Relaxed point defects in NiK2S2 (Immm)

Each is one defect in a periodic cell, named by the atoms that it adds and removes. Nearby atoms may have rearranged, and its site needn't be the most stable one. Unless it was free, the lattice is the bulk crystal's, which may come from another functional.

One S vacancy (K24Ni12S23), relaxed in r2SCAN:
59
Lattice="-9.3792 7.0765 0 9.3792 7.0765 0 0 -7.0765 -10.231" pbc="T T T"
S -4.698 2.083 -10.229
S 4.698 2.083 -10.229
K -1.765 3.565 -10.224
K 1.765 3.565 -10.224
S 0 -1.513 -8.526
K -6.455 -0.024 -8.526
K -2.896 0.008 -8.526
K 2.896 0.008 -8.526
K 6.455 -0.024 -8.526
S 0 1.432 -8.526
Ni -4.697 3.537 -8.526
Ni 4.697 3.537 -8.526
S 0 5.732 -8.526
Ni 0 -0.028 -6.815
S -4.698 2.083 -6.823
S 4.698 2.083 -6.823
K -7.57 3.578 -6.771
K -1.765 3.565 -6.828
K 1.765 3.565 -6.828
K 7.57 3.578 -6.771
S -4.692 4.991 -6.82
S 4.692 4.991 -6.82
Ni 0 6.996 -6.792
S 0 8.562 -5.182
S 0 -1.447 -5.097
K -2.911 0.004 -5.107
K 2.911 0.004 -5.107
S 0 1.438 -5.123
Ni -4.689 3.534 -5.115
Ni 4.689 3.534 -5.115
S 0 5.573 -5.07
K -2.882 7.064 -5.117
K 2.882 7.064 -5.117
Ni 0 0.008 -3.379
S -4.69 2.08 -3.41
S 4.69 2.08 -3.41
K -7.602 3.501 -3.406
K -1.777 3.501 -3.415
K 1.777 3.501 -3.415
K 7.602 3.501 -3.406
S -4.69 4.984 -3.41
S 4.69 4.984 -3.41
Ni 0 7.084 -3.442
S 0 12.649 -1.751
Ni -4.69 3.534 -1.706
Ni 4.69 3.534 -1.706
S 0 5.629 -1.723
K -6.497 7.064 -1.703
K -2.911 7.081 -1.713
K 2.911 7.081 -1.713
K 6.497 7.064 -1.703
S 0 8.515 -1.698
S 0 1.485 -1.639
K -1.809 3.578 -0.05
K 1.809 3.578 -0.05
S -4.687 4.991 -0.001
S 4.687 4.991 -0.001
Ni 0 7.048 -0.005
Ni 0 14.072 -0.028
